Relaxed surfaces of LuCo2Zn4 (I4/mmm)

Miller indices refer to the conventional cell with roughly a = 6.5 Å, c = 5.1 Å. A slab's termination, or an adsorbate's site, needn't be the most stable one. Unless it was free, the lattice is the bulk crystal's, which may come from another functional.

A (110) slab (16 Co, 8 Lu and 32 Zn atoms), relaxed in r2SCAN:
56
Lattice="4.8568 0 0 0 9.0538 0 0 0 33.4066" pbc="T T F"
Lu 2.428 1.535 7.864
Zn 0 6.971 7.994
Zn 2.428 7.551 8.071
Zn 0 0.195 9.058
Zn 2.428 4.469 9.206
Zn 0 4.441 10.037
Co 1.216 2.242 10.056
Co 3.641 2.242 10.056
Co 1.226 6.645 10.079
Co 3.63 6.645 10.079
Zn 2.428 8.974 10.252
Lu 2.428 4.433 12.027
Lu 0 8.894 11.97
Zn 2.428 1.618 12.204
Zn 0 2.689 12.219
Zn 0 6.101 12.197
Zn 2.428 7.227 12.203
Zn 0 4.409 13.945
Zn 2.428 8.941 13.931
Co 1.215 6.665 14.447
Co 3.642 6.665 14.447
Co 1.212 2.144 14.452
Co 3.645 2.144 14.452
Zn 2.428 4.389 14.889
Zn 0 8.939 14.853
Zn 0 1.599 16.701
Zn 2.428 2.673 16.72
Lu 0 4.398 16.705
Zn 2.428 6.126 16.699
Zn 0 7.2 16.679
Lu 2.428 8.924 16.695
Zn 2.428 4.411 18.547
Zn 0 8.915 18.51
Co 1.216 6.669 18.947
Co 3.641 6.669 18.947
Co 1.214 2.137 18.953
Co 3.643 2.137 18.953
Zn 0 4.412 19.469
Zn 2.428 8.934 19.455
Zn 2.428 1.571 21.202
Zn 0 2.697 21.196
Zn 0 6.141 21.196
Zn 2.428 7.213 21.181
Lu 2.428 4.364 21.43
Lu 0 8.957 21.373
Zn 0 4.444 23.148
Co 1.202 2.114 23.321
Co 3.655 2.114 23.321
Co 1.213 6.765 23.343
Co 3.644 6.765 23.343
Zn 2.428 8.964 23.363
Zn 0 8.992 24.194
Zn 2.428 4.718 24.342
Zn 0 3.02 25.328
Zn 2.428 2.44 25.405
Lu 0 6.058 25.535

A (110) slab (8 Co, 4 Lu and 16 Zn atoms, net moment 0.3 μB), relaxed in r2SCAN with the first 14 atoms held:
28
Lattice="4.8568 0 0 2.4284 4.5269 0 0 0 31.6426" pbc="T T F"
Zn 0 0 12.162
Co 1.214 2.263 12.668
Co 3.643 2.263 12.668
Zn 2.428 0 13.175
Lu 0 0 14.939
Zn 2.428 1.749 14.939
Zn 4.857 2.778 14.939
Zn 2.428 0 16.703
Co 1.214 2.263 17.21
Co 3.643 2.263 17.21
Zn 0 0 17.717
Lu 2.428 0 19.481
Zn 4.857 1.749 19.481
Zn 2.428 2.778 19.481
Zn 2.428 0 7.511
Zn 0 0 8.226
Co 1.214 2.263 8.32
Co 3.643 2.263 8.32
Lu 2.428 0 10.26
Zn 4.857 1.703 10.432
Zn 2.428 2.824 10.432
Zn 0 0 21.266
Co 1.214 2.263 21.714
Co 3.643 2.263 21.714
Zn 2.428 0 22.277
Lu 0 0 24.038
Zn 2.428 1.713 24.064
Zn 4.857 2.814 24.064

A (310) slab (24 Co, 12 Lu and 48 Zn atoms, net moment 3.6 μB), relaxed in r2SCAN:
84
Lattice="4.8568 0 0 0 20.2977 0 0 0 27.3948" pbc="T T F"
Zn 2.428 2.257 7.943
Zn 0 3.322 7.912
Zn 0 12.144 8.052
Co 1.218 16.892 8.139
Co 3.638 16.892 8.139
Zn 2.428 14.503 8.186
Lu 0 0.461 8.466
Lu 2.428 10.326 8.715
Zn 0 14.876 8.76
Zn 2.428 4.883 8.925
Zn 2.428 18.889 9.074
Zn 0 8.504 9.365
Zn 2.428 7.464 9.592
Co 1.24 13.073 9.896
Co 3.617 13.073 9.896
Zn 0 18.132 9.865
Co 1.19 2.991 9.994
Co 3.667 2.991 9.994
Zn 2.428 0.738 10.155
Zn 0 10.844 10.201
Lu 0 5.808 10.334
Lu 2.428 16.295 10.47
Zn 0 1.15 11.183
Zn 2.428 11.352 11.225
Zn 0 14.717 11.43
Zn 2.428 4.587 11.509
Co 1.221 9.084 11.563
Co 3.636 9.084 11.563
Co 1.224 19.309 11.758
Co 3.632 19.309 11.758
Zn 2.428 13.837 11.968
Zn 0 3.605 12.092
Zn 2.428 6.924 12.111
Zn 0 17.08 12.2
Lu 2.428 2.08 12.641
Lu 0 12.185 12.636
Zn 0 7.245 12.909
Zn 2.428 17.477 13.092
Zn 2.428 10.519 13.475
Zn 0 0.512 13.581
Co 1.239 5.061 13.697
Co 3.617 5.061 13.697
Co 1.188 15.21 13.697
Co 3.669 15.21 13.697
Zn 0 9.61 13.814
Zn 2.428 19.901 13.92
Zn 2.428 12.943 14.302
Zn 0 2.878 14.485
Lu 2.428 8.042 14.754
Lu 0 18.235 14.759
Zn 0 13.34 15.195
Zn 2.428 3.199 15.284
Zn 0 6.518 15.303
Zn 2.428 16.583 15.427
Co 1.224 11.111 15.637
Co 3.632 11.111 15.637
Co 1.221 1.038 15.832
Co 3.636 1.038 15.832
Zn 2.428 5.536 15.886
Zn 0 15.703 15.965
Zn 0 8.973 16.212
Zn 2.428 19.068 16.169
Lu 2.428 14.125 16.924
Lu 0 4.314 17.06
Zn 2.428 9.385 17.24
Zn 0 19.576 17.194
Co 1.19 7.131 17.4
Co 3.667 7.131 17.4
Zn 0 12.289 17.53
Co 1.24 17.347 17.498
Co 3.617 17.347 17.498
Zn 2.428 2.658 17.803
Zn 0 1.619 18.03
Zn 2.428 11.531 18.321
Zn 2.428 5.239 18.47
Zn 0 15.544 18.635
Lu 2.428 20.094 18.68
Lu 0 9.662 18.929
Zn 2.428 15.918 19.209
Co 1.218 13.528 19.256
Co 3.638 13.528 19.256
Zn 0 18.276 19.343
Zn 0 6.801 19.482
Zn 2.428 7.866 19.452

A (211) slab (20 Co, 10 Lu and 40 Zn atoms), relaxed in r2SCAN with the first 26 atoms held:
70
Lattice="8.5771 0 0 4.1252 9.4381 0 0 0 27.4373" pbc="T T F"
Zn 4.452 1.977 11.458
Zn 6.514 6.696 11.458
Zn 2.389 0.653 12.416
Zn 4.452 5.372 12.416
Co 6.678 1.141 12.554
Co 8.74 5.86 12.554
Zn 7.981 3.382 12.975
Zn 10.043 8.101 12.975
Lu 2.389 3.327 13.171
Lu 4.452 8.046 13.171
Zn 5.375 3.271 13.367
Zn 7.437 7.99 13.367
Co 4.615 0.793 13.787
Co 6.678 5.512 13.787
Zn 8.904 1.281 13.925
Zn 10.966 6 13.925
Zn 8.904 4.676 14.883
Zn 10.966 9.395 14.883
Co 2.553 0.445 15.021
Co 4.615 5.164 15.021
Zn 3.856 2.686 15.442
Zn 5.918 7.405 15.442
Lu 6.841 2.63 15.638
Lu 8.904 7.349 15.638
Zn 1.25 2.575 15.834
Zn 3.312 7.294 15.834
Zn 5.52 0.367 7.904
Zn 7.582 5.086 7.904
Co 6.408 2.811 8.011
Co 8.471 7.53 8.011
Lu 2.112 4.058 8.199
Lu 4.174 8.777 8.199
Zn 2.946 0.296 8.337
Zn 5.009 5.015 8.337
Zn 8.609 2.306 8.944
Zn 10.671 7.025 8.944
Co 4.36 2.406 8.971
Co 6.422 7.125 8.971
Zn 6.574 1.274 9.991
Zn 8.636 5.993 9.991
Co 2.248 1.923 10.083
Co 4.311 6.642 10.083
Zn 3.506 4.179 10.541
Zn 5.568 8.898 10.541
Lu 6.479 3.997 10.6
Lu 8.542 8.716 10.6
Zn 9.459 3.896 10.88
Zn 11.522 8.615 10.88
Co 8.758 1.483 11.395
Co 10.82 6.202 11.395
Co 0.511 0.072 16.239
Co 2.573 4.791 16.239
Zn 4.733 0.605 16.329
Zn 6.796 5.324 16.329
Co 9.033 4.444 17.336
Co 11.095 9.163 17.336
Zn 4.771 3.833 17.43
Zn 6.834 8.552 17.43
Zn 8.316 1.884 17.944
Zn 10.379 6.603 17.944
Lu 2.757 1.822 18.123
Lu 4.819 6.541 18.123
Zn 5.832 1.656 18.426
Co 7.022 3.971 18.368
Zn 7.895 6.375 18.426
Co 9.085 8.69 18.368
Zn 2.766 4.559 18.826
Zn 4.828 9.278 18.826
Zn 9.22 3.531 19.558
Zn 11.282 8.25 19.558

A (100) slab (16 Co, 8 Lu and 32 Zn atoms), relaxed in r2SCAN with the first 20 atoms held:
56
Lattice="4.8568 0 0 0 12.8248 0 0 0 28.058" pbc="T T F"
Lu 2.428 3.196 12.787
Co 1.214 6.402 12.787
Co 3.643 6.402 12.787
Lu 2.428 9.608 12.787
Co 1.214 12.814 12.787
Co 3.643 12.814 12.787
Zn 0 1.946 14.032
Zn 0 4.43 14.026
Zn 0 8.359 14.032
Zn 0 10.843 14.026
Zn 2.428 1.228 14.748
Zn 2.428 7.641 14.748
Zn 2.428 5.157 14.755
Zn 2.428 11.569 14.755
Co 1.214 3.185 15.993
Co 3.643 3.185 15.993
Lu 0 6.392 15.993
Co 1.214 9.598 15.993
Co 3.643 9.598 15.993
Lu 0 12.804 15.993
Zn 0 2.305 7.902
Zn 0 8.718 7.902
Zn 2.428 1.337 8.253
Zn 2.428 4.844 8.266
Zn 2.428 7.749 8.253
Zn 2.428 11.257 8.266
Lu 0 6.173 9.351
Lu 0 12.586 9.351
Co 1.228 3.25 9.746
Co 3.629 3.25 9.746
Co 1.228 9.662 9.746
Co 3.629 9.662 9.746
Zn 2.428 1.212 10.791
Zn 2.428 7.624 10.791
Zn 2.428 5.201 10.853
Zn 2.428 11.613 10.853
Zn 0 1.849 11.484
Zn 0 8.261 11.484
Zn 0 4.468 11.584
Zn 0 10.881 11.584
Zn 2.428 5.061 17.195
Zn 2.428 11.474 17.195
Zn 2.428 1.347 17.252
Zn 2.428 7.759 17.252
Zn 0 4.351 17.927
Zn 0 10.763 17.927
Zn 0 1.947 18.147
Zn 0 8.359 18.147
Co 1.223 6.367 18.918
Co 3.634 6.367 18.918
Co 1.223 12.779 18.918
Co 3.634 12.779 18.918
Lu 2.428 3.256 19.395
Lu 2.428 9.668 19.395
Zn 0 4.882 20.421
Zn 0 11.294 20.421
